Relaxed structures: Fd-3m LaPt2(100) on Fm-3m CsF(100)

5 cells of LaPt2(100) on 9 of CsF(100), with [031] along [011]; the film is strained by +2.3% and +2.3% in the plane and −3.0% along its normal. The learned potential PET-MAD placed the film on the substrate, for up to three pairs of terminations. DFT then relaxed up to 6 Å on each side of the interface, with the rest of the substrate held and the rest of the film rigid, and the same atoms of each slab alone.

The interface (63 Cs, 63 F, 30 La and 60 Pt atoms), relaxed in r2SCAN+rVV10:
216
Lattice="12.6233 0 0 0 12.6233 0 0 0 44.8" pbc="T T F"
Cs 4.205 0.002 6.936
Cs 8.413 0.002 6.936
Cs 12.621 0.002 6.936
Cs 4.205 4.209 6.936
Cs 8.413 4.209 6.936
Cs 12.621 4.209 6.936
Cs 4.205 8.417 6.936
Cs 8.413 8.417 6.936
Cs 12.621 8.417 6.936
F 2.099 2.104 7.047
F 6.307 2.104 7.047
F 10.514 2.104 7.047
F 2.099 6.312 7.047
F 6.307 6.312 7.047
F 10.514 6.312 7.047
F 2.099 10.52 7.047
F 6.307 10.52 7.047
F 10.514 10.52 7.047
F -0.001 0.008 9.88
F 4.207 0.008 9.88
F 8.414 0.008 9.88
Cs 2.111 2.112 9.95
Cs 6.319 2.112 9.95
Cs 10.526 2.112 9.95
F -0.001 4.216 9.88
F 4.207 4.216 9.88
F 8.414 4.216 9.88
Cs 2.111 6.32 9.95
Cs 6.319 6.32 9.95
Cs 10.526 6.32 9.95
F -0.001 8.424 9.88
F 4.207 8.424 9.88
F 8.414 8.424 9.88
Cs 2.111 10.527 9.95
Cs 6.319 10.527 9.95
Cs 10.526 10.527 9.95
Cs 0 0 12.938
Cs 4.208 0 12.938
Cs 8.415 0 12.938
F 2.104 2.104 12.938
F 6.312 2.104 12.938
F 10.519 2.104 12.938
Cs 0 4.208 12.938
Cs 4.208 4.208 12.938
Cs 8.415 4.208 12.938
F 2.104 6.312 12.938
F 6.312 6.312 12.938
F 10.519 6.312 12.938
Cs 0 8.415 12.938
Cs 4.208 8.415 12.938
Cs 8.415 8.415 12.938
F 2.104 10.519 12.938
F 6.312 10.519 12.938
F 10.519 10.519 12.938
F 0 0 15.914
F 4.208 0 15.914
F 8.415 0 15.914
Cs 2.104 2.104 15.914
Cs 6.312 2.104 15.914
Cs 10.519 2.104 15.914
F 0 4.208 15.914
F 4.208 4.208 15.914
F 8.415 4.208 15.914
Cs 2.104 6.312 15.914
Cs 6.312 6.312 15.914
Cs 10.519 6.312 15.914
F 0 8.415 15.914
F 4.208 8.415 15.914
F 8.415 8.415 15.914
Cs 2.104 10.519 15.914
Cs 6.312 10.519 15.914
Cs 10.519 10.519 15.914
Cs 0 0 18.889
Cs 4.208 0 18.889
Cs 8.415 0 18.889
F 2.104 2.104 18.889
F 6.312 2.104 18.889
F 10.519 2.104 18.889
Cs 0 4.208 18.889
Cs 4.208 4.208 18.889
Cs 8.415 4.208 18.889
F 2.104 6.312 18.889
F 6.312 6.312 18.889
F 10.519 6.312 18.889
Cs 0 8.415 18.889
Cs 4.208 8.415 18.889
Cs 8.415 8.415 18.889
F 2.104 10.519 18.889
F 6.312 10.519 18.889
F 10.519 10.519 18.889
Cs 2.042 2.144 21.72
Cs 6.386 10.489 21.724
F 8.539 0.03 21.793
Cs 2.043 10.577 21.84
F 12.503 12.585 21.784
Cs 6.38 2.049 21.859
F 4.297 4.142 21.883
F 0.003 4.31 21.873
Cs 10.528 6.31 21.875
F 8.428 8.315 21.855
F 4.123 8.489 21.879
F 4.21 12.62 21.854
Cs 10.519 2.254 21.96
F 8.338 4.279 21.993
Cs 2.178 6.249 22.003
Cs 6.246 6.381 21.994
F 0.078 8.356 22.005
Cs 10.512 10.373 21.971
F 2.071 1.974 24.453
F 6.367 10.653 24.464
Cs 12.475 0.251 24.67
Cs 8.573 12.416 24.697
Cs 4.279 3.7 24.83
Cs 4.159 8.942 24.817
Cs 4.195 12.617 24.804
F 10.289 2.398 25.098
Cs 8.107 4.568 25.167
F 2.845 6.282 25.231
Cs 0.407 8.163 25.175
F 10.615 10.09 25.215
F 5.667 6.389 25.262
F 6.479 1.785 25.353
F 1.898 10.818 25.39
Cs 0.7 4.19 25.787
Cs 7.737 8.525 25.835
F 10.749 4.997 26.892
La 4.251 6.331 27.325
La 10.256 2.59 27.53
La 10.742 10.262 27.645
La 6.388 1.191 27.739
La 1.954 11.512 27.762
Pt 11.893 0.125 28.166
Pt 9.093 0.066 28.287
Pt 2.766 3.934 28.541
Pt 1.37 6.373 28.539
Pt 3.616 1.353 28.622
Pt 7.141 6.273 28.627
Pt 5.612 8.699 28.564
Pt 4.72 11.266 28.621
Pt 8.051 3.812 28.659
Pt 12.606 8.586 28.739
La 10.54 6.171 28.974
La 0.766 1.809 29.592
La 7.58 10.893 29.598
La 5.382 3.895 29.706
La 2.881 8.717 29.662
Pt 7.988 1.76 30.436
Pt 10.392 3.271 30.422
Pt 0.325 4.563 30.375
Pt 7.954 8.142 30.408
Pt 0.366 10.801 30.357
Pt 10.504 9.422 30.488
Pt 5.435 0.558 30.563
Pt 2.893 5.65 30.617
Pt 5.396 6.948 30.591
Pt 2.877 12.053 30.563
La 10.503 12.618 31.117
La 8.049 5.148 31.424
La 0.252 7.489 31.459
La 3.028 2.576 31.609
La 5.283 10.03 31.577
Pt 0.916 0.038 32.335
Pt 6.108 2.51 32.386
Pt 12.313 2.555 32.359
Pt 11.094 5.083 32.35
Pt 9.805 7.54 32.35
Pt 3.473 7.553 32.445
Pt 2.188 10.113 32.389
Pt 8.582 10.082 32.37
Pt 7.354 12.583 32.38
Pt 4.814 5.08 32.469
La 9.194 2.518 33.34
La 1.62 5.042 33.34
La 6.67 7.567 33.34
La 11.719 10.092 33.34
La 4.145 12.616 33.34
Pt 11.736 0.635 34.29
Pt 1.611 1.884 34.282
Pt 4.162 3.16 34.29
Pt 6.661 4.409 34.282
Pt 9.211 5.685 34.29
Pt 11.71 6.934 34.282
Pt 1.637 8.209 34.29
Pt 4.136 9.458 34.282
Pt 6.686 10.734 34.29
Pt 9.185 11.983 34.282
La 6.669 1.259 35.252
La 11.719 3.784 35.252
La 4.145 6.308 35.252
La 9.194 8.833 35.252
La 1.62 11.358 35.252
Pt 9.828 1.246 36.115
Pt 3.509 1.261 36.108
Pt 2.254 3.771 36.115
Pt 8.558 3.786 36.108
Pt 0.984 6.31 36.108
Pt 7.303 6.295 36.115
Pt 6.033 8.835 36.108
Pt 12.352 8.82 36.115
Pt 4.779 11.345 36.115
Pt 11.083 11.36 36.108
La 0.362 1.268 37.513
La 5.412 3.793 37.513
La 10.461 6.317 37.513
La 2.887 8.842 37.513
La 7.936 11.367 37.513
Pt 5.5 0.669 37.846
Pt 10.549 3.193 37.846
Pt 2.975 5.718 37.846
Pt 8.025 8.243 37.846
Pt 0.451 10.767 37.846
Pt 7.841 1.843 37.852
Pt 0.268 4.367 37.852
Pt 5.317 6.892 37.852
Pt 10.366 9.417 37.852
Pt 2.792 11.941 37.852

The strained slab of Fd-3m LaPt2(100) alone (30 La and 60 Pt atoms), relaxed in r2SCAN+rVV10:
90
Lattice="12.6233 0 0 0 12.6233 0 0 0 25.6" pbc="T T F"
La 6.218 7.718 7.066
La 2.508 0.01 8.086
La 6.986 1.516 8.448
La 1.465 5.93 8.363
La 11.527 10.868 8.633
Pt 4.14 6.851 8.722
La 11.727 2.603 8.882
Pt 9.63 0.512 9.137
Pt 2.024 3.228 9.152
Pt 7.216 6.44 9.173
Pt 4.97 11.472 9.175
Pt 4.236 1.658 9.261
Pt 12.575 8.299 9.334
Pt 8.184 3.985 9.428
Pt 5.939 9.019 9.412
La 5.025 4.342 9.839
La 10.213 6.517 9.914
La 2.839 9.104 9.936
Pt 0.493 0.378 10.014
La 8 11.048 10.141
Pt 0.166 4.524 10.908
Pt 10.439 9.45 11.034
Pt 2.691 5.723 11.129
Pt 2.919 11.98 11.078
Pt 7.959 1.829 11.16
Pt 10.278 3.284 11.175
Pt 7.955 8.173 11.154
Pt 0.344 10.564 11.219
Pt 5.519 0.525 11.257
Pt 5.423 7.014 11.277
La 2.484 2.34 11.794
La 10.686 0.15 11.904
La 0.368 7.497 12.044
La 7.772 5.02 12.098
La 5.379 10.149 12.14
Pt 11.085 5.151 12.946
Pt 6.029 2.503 13.014
Pt 12.282 2.599 13.024
Pt 4.71 4.991 12.999
Pt 3.461 7.57 13.005
Pt 9.835 7.561 13.003
Pt 2.325 10.081 13.012
Pt 8.61 10.101 13.032
Pt 0.994 12.594 13.003
Pt 7.407 12.591 13.034
La 9.195 2.517 13.964
La 1.621 5.041 13.964
La 6.67 7.566 13.964
La 11.719 10.091 13.964
La 4.145 12.615 13.964
Pt 11.736 0.634 14.914
Pt 1.612 1.883 14.906
Pt 4.162 3.159 14.914
Pt 6.661 4.408 14.906
Pt 9.211 5.684 14.914
Pt 11.71 6.932 14.906
Pt 1.637 8.208 14.914
Pt 4.136 9.457 14.906
Pt 6.687 10.733 14.914
Pt 9.186 11.982 14.906
La 6.67 1.258 15.876
La 11.719 3.783 15.876
La 4.145 6.307 15.876
La 9.194 8.832 15.876
La 1.621 11.357 15.876
Pt 9.828 1.245 16.739
Pt 3.509 1.26 16.732
Pt 2.254 3.77 16.739
Pt 8.558 3.785 16.732
Pt 0.984 6.309 16.732
Pt 7.304 6.294 16.739
Pt 6.034 8.834 16.732
Pt 12.353 8.819 16.739
Pt 4.779 11.344 16.739
Pt 11.083 11.359 16.732
La 0.363 1.267 18.137
La 5.412 3.792 18.137
La 10.461 6.316 18.137
La 2.887 8.841 18.137
La 7.937 11.366 18.137
Pt 5.5 0.667 18.469
Pt 7.842 1.841 18.475
Pt 10.55 3.192 18.469
Pt 0.268 4.366 18.475
Pt 2.976 5.717 18.469
Pt 5.317 6.891 18.475
Pt 8.025 8.242 18.469
Pt 10.367 9.415 18.475
Pt 0.451 10.766 18.469
Pt 2.793 11.94 18.475

The interface (63 Cs, 63 F, 30 La and 60 Pt atoms), relaxed in r2SCAN+rVV10:
216
Lattice="12.6233 0 0 0 12.6233 0 0 0 44.8" pbc="T T F"
Cs 4.205 0.002 6.587
Cs 8.413 0.002 6.587
Cs 12.621 0.002 6.587
Cs 4.205 4.209 6.587
Cs 8.413 4.209 6.587
Cs 12.621 4.209 6.587
Cs 4.205 8.417 6.587
Cs 8.413 8.417 6.587
Cs 12.621 8.417 6.587
F 2.099 2.104 6.698
F 6.307 2.104 6.698
F 10.514 2.104 6.698
F 2.099 6.312 6.698
F 6.307 6.312 6.698
F 10.514 6.312 6.698
F 2.099 10.52 6.698
F 6.307 10.52 6.698
F 10.514 10.52 6.698
F -0.001 0.008 9.531
F 4.207 0.008 9.531
F 8.414 0.008 9.531
F -0.001 4.216 9.531
F 4.207 4.216 9.531
F 8.414 4.216 9.531
F -0.001 8.424 9.531
F 4.207 8.424 9.531
F 8.414 8.424 9.531
Cs 2.111 2.112 9.601
Cs 6.319 2.112 9.601
Cs 10.526 2.112 9.601
Cs 2.111 6.32 9.601
Cs 6.319 6.32 9.601
Cs 10.526 6.32 9.601
Cs 2.111 10.527 9.601
Cs 6.319 10.527 9.601
Cs 10.526 10.527 9.601
Cs 0 0 12.589
Cs 4.208 0 12.589
Cs 8.415 0 12.589
F 2.104 2.104 12.589
F 6.312 2.104 12.589
F 10.519 2.104 12.589
Cs 0 4.208 12.589
Cs 4.208 4.208 12.589
Cs 8.415 4.208 12.589
F 2.104 6.312 12.589
F 6.312 6.312 12.589
F 10.519 6.312 12.589
Cs 0 8.415 12.589
Cs 4.208 8.415 12.589
Cs 8.415 8.415 12.589
F 2.104 10.519 12.589
F 6.312 10.519 12.589
F 10.519 10.519 12.589
F 0 0 15.565
F 4.208 0 15.565
F 8.415 0 15.565
Cs 2.104 2.104 15.565
Cs 6.312 2.104 15.565
Cs 10.519 2.104 15.565
F 0 4.208 15.565
F 4.208 4.208 15.565
F 8.415 4.208 15.565
Cs 2.104 6.312 15.565
Cs 6.312 6.312 15.565
Cs 10.519 6.312 15.565
F 0 8.415 15.565
F 4.208 8.415 15.565
F 8.415 8.415 15.565
Cs 2.104 10.519 15.565
Cs 6.312 10.519 15.565
Cs 10.519 10.519 15.565
Cs 0 0 18.54
Cs 4.208 0 18.54
Cs 8.415 0 18.54
F 2.104 2.104 18.54
F 6.312 2.104 18.54
F 10.519 2.104 18.54
Cs 0 4.208 18.54
Cs 4.208 4.208 18.54
Cs 8.415 4.208 18.54
F 2.104 6.312 18.54
F 6.312 6.312 18.54
F 10.519 6.312 18.54
Cs 0 8.415 18.54
Cs 4.208 8.415 18.54
Cs 8.415 8.415 18.54
F 2.104 10.519 18.54
F 6.312 10.519 18.54
F 10.519 10.519 18.54
F 4.211 -0.001 21.542
F 12.536 0.049 21.54
Cs 2.134 2.112 21.484
Cs 6.296 2.13 21.487
Cs 10.449 2.123 21.495
F 12.596 4.164 21.49
Cs 2.061 6.281 21.548
Cs 6.365 6.345 21.547
Cs 10.523 6.314 21.496
F 8.455 8.466 21.49
Cs 2.124 10.499 21.485
Cs 6.296 10.518 21.487
Cs 10.598 10.511 21.482
F 8.513 12.582 21.543
F 8.405 4.234 21.602
F 4.229 4.346 21.575
F 4.196 8.284 21.573
F 0.017 8.395 21.609
F 6.324 2.252 24.214
F 10.528 6.322 24.25
F 2.117 10.387 24.213
F 2.111 2.142 24.258
F 6.339 10.493 24.262
Cs 12.237 3.919 24.569
Cs 8.858 8.75 24.562
Cs 4.214 12.615 24.572
Cs 8.117 0.052 24.68
Cs 0.318 12.606 24.666
Cs 4.135 3.982 24.813
Cs 4.309 8.635 24.777
Cs 8.215 4.524 24.929
Cs 0.22 8.128 24.916
F 9.827 2.147 25.745
F 1.606 5.622 25.753
F 6.873 7.069 25.752
F 11.297 10.508 25.771
Pt 1.201 0.021 27.926
Pt 7.274 0.1 27.935
Pt 6.159 2.509 27.905
Pt 12.541 2.695 27.931
Pt 11.169 5.033 27.909
Pt 4.788 5.14 27.941
Pt 3.689 7.605 27.94
Pt 9.922 7.703 27.912
Pt 8.567 10.05 27.924
Pt 2.332 10.244 27.908
La 9.558 2.288 28.004
La 1.637 5.353 28.018
La 6.845 7.378 28.01
La 11.576 10.402 28.028
La 4.241 0.068 28.603
Pt 11.801 0.665 29.6
Pt 6.793 4.479 29.642
Pt 1.68 8.265 29.633
Pt 9.302 12.067 29.601
Pt 1.718 1.935 29.736
Pt 4.259 3.192 29.697
Pt 9.276 5.744 29.668
Pt 11.828 6.995 29.661
Pt 4.218 9.543 29.705
Pt 6.763 10.797 29.734
La 6.885 1.43 30.494
La 11.844 3.887 30.48
La 4.239 6.384 30.495
La 9.241 8.874 30.48
La 1.597 11.341 30.495
Pt 3.623 1.296 31.528
Pt 9.951 1.312 31.503
Pt 2.381 3.814 31.547
Pt 8.67 3.872 31.527
Pt 1.1 6.362 31.508
Pt 7.393 6.365 31.509
Pt 6.109 8.909 31.55
Pt 12.444 8.855 31.522
Pt 4.871 11.427 31.526
Pt 11.16 11.407 31.503
La 0.434 1.349 32.426
La 5.485 3.889 32.428
La 10.537 6.409 32.428
La 2.963 8.924 32.428
La 8.013 11.464 32.427
Pt 5.523 0.661 33.408
Pt 8.053 1.919 33.414
Pt 10.572 3.186 33.408
Pt 0.479 4.444 33.414
Pt 2.998 5.711 33.408
Pt 5.528 6.969 33.414
Pt 8.047 8.235 33.408
Pt 10.577 9.493 33.414
Pt 0.473 10.76 33.408
Pt 3.003 12.018 33.414
La 10.579 0.013 34.278
La 3.006 2.537 34.278
La 8.055 5.062 34.278
La 0.481 7.587 34.278
La 5.53 10.111 34.278
Pt 1.05 0.14 35.202
Pt 6.1 2.664 35.202
Pt 11.149 5.189 35.202
Pt 3.575 7.714 35.202
Pt 8.624 10.238 35.202
Pt 7.325 0.182 35.459
Pt 12.374 2.707 35.459
Pt 4.8 5.232 35.459
Pt 9.85 7.756 35.459
Pt 2.276 10.281 35.459
La 9.324 2.518 36.246
La 1.75 5.042 36.246
La 6.8 7.567 36.246
La 11.849 10.092 36.246
La 4.275 12.616 36.246
Pt 11.743 0.615 37.129
Pt 1.806 1.976 37.133
Pt 4.169 3.139 37.129
Pt 6.855 4.501 37.133
Pt 9.218 5.664 37.129
Pt 11.905 7.025 37.133
Pt 1.644 8.189 37.129
Pt 4.331 9.55 37.133
Pt 6.693 10.713 37.129
Pt 9.38 12.075 37.133
La 6.412 2.036 38.172
La 11.462 4.56 38.172
La 3.888 7.085 38.172
La 8.937 9.61 38.172
La 1.363 12.134 38.172

The strained slab of Fd-3m LaPt2(100) alone (30 La and 60 Pt atoms), relaxed in r2SCAN+rVV10:
90
Lattice="12.6233 0 0 0 12.6233 0 0 0 24" pbc="T T F"
Pt 1.118 0.004 6.894
Pt 7.352 0.155 6.906
Pt 6.176 2.535 6.892
Pt 12.414 2.685 6.905
Pt 11.21 5.051 6.894
Pt 4.821 5.205 6.905
Pt 3.651 7.588 6.893
Pt 9.889 7.741 6.906
Pt 8.683 10.106 6.893
Pt 2.307 10.253 6.904
La 4.238 0.085 7.303
La 9.274 2.637 7.298
La 1.729 5.1 7.298
La 6.75 7.682 7.302
La 11.82 10.167 7.299
Pt 11.809 0.707 8.619
Pt 1.72 1.966 8.618
Pt 4.24 3.222 8.616
Pt 6.762 4.502 8.618
Pt 9.282 5.761 8.617
Pt 11.819 7.013 8.619
Pt 1.715 8.275 8.621
Pt 4.239 9.547 8.624
Pt 6.758 10.805 8.621
Pt 9.288 12.067 8.622
La 6.764 1.352 9.485
La 11.808 3.877 9.484
La 4.232 6.405 9.486
La 9.285 8.931 9.484
La 1.709 11.449 9.485
Pt 3.613 1.324 10.454
Pt 9.929 1.324 10.46
Pt 2.357 3.846 10.46
Pt 8.661 3.853 10.451
Pt 1.088 6.374 10.454
Pt 7.405 6.375 10.461
Pt 6.136 8.901 10.455
Pt 12.454 8.896 10.46
Pt 4.881 11.422 10.465
Pt 11.187 11.426 10.452
La 0.436 1.374 11.392
La 5.486 3.899 11.391
La 10.534 6.424 11.391
La 2.96 8.949 11.395
La 8.009 11.473 11.394
Pt 5.521 0.677 12.363
Pt 8.051 1.935 12.369
Pt 10.571 3.202 12.363
Pt 0.477 4.46 12.369
Pt 2.997 5.727 12.363
Pt 5.527 6.985 12.369
Pt 8.046 8.251 12.363
Pt 10.576 9.509 12.369
Pt 0.472 10.776 12.363
Pt 3.002 12.034 12.369
La 10.578 0.029 13.233
La 3.004 2.554 13.233
La 8.053 5.078 13.233
La 0.479 7.603 13.233
La 5.529 10.127 13.233
Pt 1.049 0.156 14.157
Pt 6.098 2.68 14.157
Pt 11.148 5.205 14.157
Pt 3.574 7.73 14.157
Pt 8.623 10.255 14.157
Pt 7.323 0.199 14.415
Pt 12.373 2.723 14.415
Pt 4.799 5.248 14.415
Pt 9.848 7.772 14.415
Pt 2.274 10.297 14.415
La 4.274 0.009 15.201
La 9.323 2.534 15.201
La 1.749 5.058 15.201
La 6.798 7.583 15.201
La 11.848 10.108 15.201
Pt 11.741 0.631 16.084
Pt 1.805 1.992 16.088
Pt 4.167 3.155 16.084
Pt 6.854 4.517 16.088
Pt 9.217 5.68 16.084
Pt 11.903 7.042 16.088
Pt 1.643 8.205 16.084
Pt 4.329 9.566 16.088
Pt 6.692 10.729 16.084
Pt 9.379 12.091 16.088
La 6.411 2.052 17.127
La 11.46 4.577 17.127
La 3.886 7.101 17.127
La 8.935 9.626 17.127
La 1.362 12.15 17.127

The interface (63 Cs, 63 F, 30 La and 60 Pt atoms), relaxed in r2SCAN+rVV10:
216
Lattice="12.6233 0 0 0 12.6233 0 0 0 44.8" pbc="T T F"
Cs 4.205 0.002 6.625
Cs 8.413 0.002 6.625
Cs 12.621 0.002 6.625
Cs 4.205 4.209 6.625
Cs 8.413 4.209 6.625
Cs 12.621 4.209 6.625
Cs 4.205 8.417 6.625
Cs 8.413 8.417 6.625
Cs 12.621 8.417 6.625
F 2.099 2.104 6.736
F 6.307 2.104 6.736
F 10.514 2.104 6.736
F 2.099 6.312 6.736
F 6.307 6.312 6.736
F 10.514 6.312 6.736
F 2.099 10.52 6.736
F 6.307 10.52 6.736
F 10.514 10.52 6.736
F -0.001 0.008 9.569
F 4.207 0.008 9.569
F 8.414 0.008 9.569
Cs 2.111 2.112 9.639
Cs 6.319 2.112 9.639
Cs 10.526 2.112 9.639
F -0.001 4.216 9.569
F 4.207 4.216 9.569
F 8.414 4.216 9.569
Cs 2.111 6.32 9.639
Cs 6.319 6.32 9.639
Cs 10.526 6.32 9.639
F -0.001 8.424 9.569
F 4.207 8.424 9.569
F 8.414 8.424 9.569
Cs 2.111 10.527 9.639
Cs 6.319 10.527 9.639
Cs 10.526 10.527 9.639
Cs 0 0 12.627
Cs 4.208 0 12.627
Cs 8.415 0 12.627
F 2.104 2.104 12.627
F 6.312 2.104 12.627
F 10.519 2.104 12.627
Cs 0 4.208 12.627
Cs 4.208 4.208 12.627
Cs 8.415 4.208 12.627
F 2.104 6.312 12.627
F 6.312 6.312 12.627
F 10.519 6.312 12.627
Cs 0 8.415 12.627
Cs 4.208 8.415 12.627
Cs 8.415 8.415 12.627
F 2.104 10.519 12.627
F 6.312 10.519 12.627
F 10.519 10.519 12.627
F 0 0 15.603
F 4.208 0 15.603
F 8.415 0 15.603
Cs 2.104 2.104 15.603
Cs 6.312 2.104 15.603
Cs 10.519 2.104 15.603
F 0 4.208 15.603
F 4.208 4.208 15.603
F 8.415 4.208 15.603
Cs 2.104 6.312 15.603
Cs 6.312 6.312 15.603
Cs 10.519 6.312 15.603
F 0 8.415 15.603
F 4.208 8.415 15.603
F 8.415 8.415 15.603
Cs 2.104 10.519 15.603
Cs 6.312 10.519 15.603
Cs 10.519 10.519 15.603
Cs 0 0 18.578
Cs 4.208 0 18.578
Cs 8.415 0 18.578
F 2.104 2.104 18.578
F 6.312 2.104 18.578
F 10.519 2.104 18.578
Cs 0 4.208 18.578
Cs 4.208 4.208 18.578
Cs 8.415 4.208 18.578
F 2.104 6.312 18.578
F 6.312 6.312 18.578
F 10.519 6.312 18.578
Cs 0 8.415 18.578
Cs 4.208 8.415 18.578
Cs 8.415 8.415 18.578
F 2.104 10.519 18.578
F 6.312 10.519 18.578
F 10.519 10.519 18.578
Cs 2.166 2.051 21.536
Cs 10.494 2.102 21.47
Cs 6.312 6.283 21.526
Cs 10.517 6.251 21.516
Cs 2.116 10.519 21.545
Cs 6.358 10.484 21.547
Cs 10.567 10.47 21.52
F 8.309 0.021 21.581
F 12.612 0.017 21.556
Cs 6.261 2.148 21.581
F 4.159 4.239 21.583
F 0.053 4.276 21.552
Cs 2.119 6.39 21.551
F 12.591 8.303 21.554
F 8.459 8.37 21.573
F 4.357 12.589 21.592
F 8.399 4.183 21.653
F 4.251 8.433 21.652
F 10.419 2.13 24.235
F 2.121 2.091 24.341
F 6.301 6.261 24.291
F 10.511 10.498 24.306
F 2.218 10.632 24.279
Cs 12.621 0.084 24.467
Cs 12.557 3.997 24.536
Cs 8.691 7.938 24.611
Cs 8.655 12.535 24.581
Cs 3.837 4.559 24.699
Cs 4.542 8.639 24.723
Cs 8.104 3.94 24.929
Cs 4.038 0.062 25.138
Cs 0.062 8.965 25.271
F 6.985 10.1 25.613
F 10.386 5.57 25.729
F 2.248 6.991 25.669
F 5.575 2.564 25.751
Pt 2.685 10.734 27.743
Pt 7.827 0.657 27.805
Pt 0.234 3.149 27.78
Pt 5.253 5.803 27.75
Pt 10.181 8.492 27.777
La 7.567 10.198 27.841
La 2.639 7.415 27.898
La 5.618 2.742 28.046
La 10.569 5.399 28.013
La 0.611 0.248 28.365
Pt 3.752 0.211 29.216
Pt 2.487 2.834 29.239
Pt 8.779 2.807 29.191
Pt 1.157 5.237 29.226
Pt 7.521 5.363 29.206
Pt 6.24 7.801 29.234
Pt 12.479 7.804 29.173
Pt 4.915 10.341 29.212
Pt 10.025 0.329 29.294
Pt 11.368 10.337 29.286
La 6.695 0.118 30.192
La 11.667 2.754 30.181
La 4.19 5.207 30.177
La 9.163 7.849 30.171
La 1.693 10.122 30.155
Pt 1.792 0.87 31.097
Pt 4.312 2.113 31.088
Pt 6.823 3.393 31.073
Pt 9.318 4.67 31.101
Pt 11.833 5.912 31.081
Pt 1.734 7.135 31.107
Pt 4.282 8.399 31.072
Pt 6.782 9.704 31.109
Pt 9.372 10.982 31.107
Pt 11.896 12.237 31.1
La 9.268 1.466 32.026
La 1.706 3.974 32.03
La 6.764 6.509 32.032
La 11.807 9.03 32.026
La 4.211 11.556 32.024
Pt 6.165 1.479 32.982
Pt 12.476 1.48 32.986
Pt 4.902 4.004 32.986
Pt 11.214 4.003 32.982
Pt 3.64 6.528 32.982
Pt 9.951 6.529 32.986
Pt 2.377 9.054 32.986
Pt 8.689 9.053 32.982
Pt 1.115 11.577 32.982
Pt 7.426 11.578 32.986
La 2.934 1.441 33.949
La 7.983 3.966 33.949
La 0.409 6.49 33.949
La 5.458 9.015 33.949
La 10.508 11.54 33.949
Pt 8.073 0.861 34.905
Pt 10.617 2.13 34.887
Pt 0.499 3.385 34.905
Pt 3.043 4.654 34.887
Pt 5.548 5.91 34.905
Pt 8.092 7.179 34.887
Pt 10.597 8.435 34.905
Pt 0.518 9.704 34.887
Pt 3.023 10.96 34.905
Pt 5.567 12.228 34.887
La 0.343 0.155 35.773
La 5.392 2.68 35.773
La 10.441 5.205 35.773
La 2.867 7.729 35.773
La 7.916 10.254 35.773
Pt 10.045 0.225 36.733
Pt 3.715 0.293 36.739
Pt 2.471 2.75 36.733
Pt 8.764 2.818 36.739
Pt 1.19 5.343 36.739
Pt 7.521 5.274 36.733
Pt 12.57 7.799 36.733
Pt 6.239 7.867 36.739
Pt 4.996 10.324 36.733
Pt 11.289 10.392 36.739
La 6.79 0.228 37.843
La 11.839 2.753 37.843
La 4.265 5.278 37.843
La 9.314 7.802 37.843
La 1.74 10.327 37.843
Pt 1.445 0.692 38.179
Pt 6.494 3.217 38.179
Pt 11.543 5.742 38.179
Pt 3.969 8.266 38.179
Pt 9.019 10.791 38.179

The strained slab of Fd-3m LaPt2(100) alone (30 La and 60 Pt atoms), relaxed in r2SCAN+rVV10:
90
Lattice="12.6233 0 0 0 12.6233 0 0 0 24" pbc="T T F"
Pt 7.782 0.697 6.809
Pt 0.194 3.24 6.811
Pt 5.249 5.768 6.807
Pt 10.298 8.277 6.813
Pt 2.725 10.807 6.811
La 10.489 5.22 7.148
La 0.451 0.201 7.174
La 5.548 2.746 7.168
La 2.937 7.76 7.156
La 7.996 10.271 7.162
Pt 8.812 2.755 8.246
Pt 7.507 5.35 8.247
Pt 12.561 7.873 8.248
Pt 4.983 10.395 8.25
Pt 3.766 0.227 8.258
Pt 10.032 0.302 8.258
Pt 2.453 2.826 8.256
Pt 1.239 5.281 8.251
Pt 6.291 7.803 8.255
Pt 11.339 10.323 8.26
La 6.704 0.162 9.222
La 11.753 2.701 9.222
La 4.175 5.22 9.22
La 9.235 7.739 9.225
La 1.657 10.265 9.225
Pt 1.764 0.853 10.066
Pt 4.294 2.124 10.112
Pt 6.81 3.375 10.065
Pt 9.337 4.645 10.12
Pt 11.856 5.899 10.058
Pt 1.762 7.168 10.121
Pt 4.281 8.422 10.058
Pt 6.812 9.693 10.122
Pt 9.333 10.948 10.062
Pt 11.866 12.222 10.118
La 9.295 1.462 11.044
La 1.72 3.987 11.043
La 6.766 6.512 11.045
La 11.82 9.036 11.042
La 4.243 11.562 11.042
Pt 6.182 1.483 12.002
Pt 12.493 1.484 12.007
Pt 4.919 4.008 12.007
Pt 11.231 4.007 12.002
Pt 3.657 6.532 12.002
Pt 9.968 6.533 12.007
Pt 2.394 9.058 12.007
Pt 8.707 9.057 12.002
Pt 1.133 11.581 12.002
Pt 7.444 11.582 12.007
La 2.951 1.445 12.969
La 8 3.97 12.969
La 0.426 6.494 12.969
La 5.476 9.019 12.969
La 10.525 11.544 12.969
Pt 8.09 0.865 13.926
Pt 10.634 2.134 13.907
Pt 0.516 3.389 13.926
Pt 3.06 4.658 13.907
Pt 5.565 5.914 13.926
Pt 8.109 7.183 13.907
Pt 10.614 8.439 13.926
Pt 0.535 9.707 13.907
Pt 3.041 10.963 13.926
Pt 5.584 12.232 13.907
La 0.36 0.159 14.793
La 5.409 2.684 14.793
La 10.458 5.209 14.793
La 2.884 7.733 14.793
La 7.933 10.258 14.793
Pt 10.062 0.229 15.753
Pt 3.732 0.297 15.76
Pt 2.488 2.754 15.753
Pt 8.781 2.822 15.76
Pt 1.207 5.346 15.76
Pt 7.538 5.278 15.753
Pt 12.587 7.803 15.753
Pt 6.256 7.871 15.76
Pt 5.013 10.328 15.753
Pt 11.306 10.396 15.76
La 6.807 0.232 16.864
La 11.856 2.757 16.864
La 4.282 5.282 16.864
La 9.331 7.806 16.864
La 1.757 10.331 16.864
Pt 1.462 0.696 17.199
Pt 6.511 3.221 17.199
Pt 11.56 5.745 17.199
Pt 3.986 8.27 17.199
Pt 9.036 10.795 17.199
